Relaxed crystal structures

AlIrS (P213), relaxed in r2SCAN:
{"group": "P2_13", "cell": {"a": 5.86}, "sites": [["Ir", "4a", -0.021, -0.021, -0.021], ["Al", "4a", 0.6132, 0.6132, 0.6132], ["S", "4a", 0.3752, 0.3752, 0.3752]]}

NaIrSi (P213), relaxed in r2SCAN:
{"group": "P2_13", "cell": {"a": 6.313}, "sites": [["Ir", "4a", -0.0924, -0.0924, -0.0924], ["Na", "4a", 0.6364, 0.6364, 0.6364], ["Si", "4a", 0.349, 0.349, 0.349]]}

NaIrS (P213), relaxed in r2SCAN:
{"group": "P2_13", "cell": {"a": 6.144}, "sites": [["Ir", "4a", -0.097, -0.097, -0.097], ["Na", "4a", 0.6141, 0.6141, 0.6141], ["S", "4a", 0.333, 0.333, 0.333]]}

ScIrS (F-43m), relaxed in r2SCAN:
{"group": "F-43m", "cell": {"a": 5.958}, "sites": [["Sc", "4a", 0, 0, 0], ["Ir", "4c", 0.25, 0.25, 0.25], ["S", "4b", 0.5, 0.5, 0.5]]}
